Relaxed surfaces of AlAsSe3 (C2/m)

Miller indices refer to the conventional cell with roughly a = 11.6 Å, b = 9.2 Å, c = 5.5 Å, beta = 92.6°. A slab's termination, or an adsorbate's site, needn't be the most stable one. Unless it was free, the lattice is the bulk crystal's, which may come from another functional.

A (001) slab (6 Al, 6 As and 18 Se atoms), relaxed in r2SCAN+D4:
30
Lattice="7.1453 0 0 -1.492 6.9878 0 0 0 28.5175" pbc="T T F"
Se 2.882 1.138 6.911
Se 5.142 3.932 6.911
Se 6.348 0.645 7.071
As 4.667 2.005 8.263
Al 1.155 1.147 8.492
Al 4.773 5.619 8.492
As 1.263 4.759 8.708
Se -0.417 6.118 9.911
Se 0.783 2.84 10.062
Se 3.039 5.629 10.062
Se 3.069 0.995 12.702
Se 5.321 3.779 12.702
Se 6.515 0.51 12.846
As 4.843 1.863 14.065
Al 1.326 1.016 14.259
Al 4.936 5.479 14.259
As 1.419 4.633 14.452
Se -0.253 5.985 15.672
Se 0.941 2.716 15.816
Se 3.193 5.5 15.816
Se 3.223 0.867 18.455
Se 5.479 3.655 18.455
Se 6.679 0.378 18.607
As 4.999 1.736 19.809
Al 1.489 0.877 20.026
Al 5.107 5.349 20.026
As 1.595 4.49 20.254
Se -0.087 5.851 21.446
Se 1.12 2.563 21.607
Se 3.38 5.357 21.607
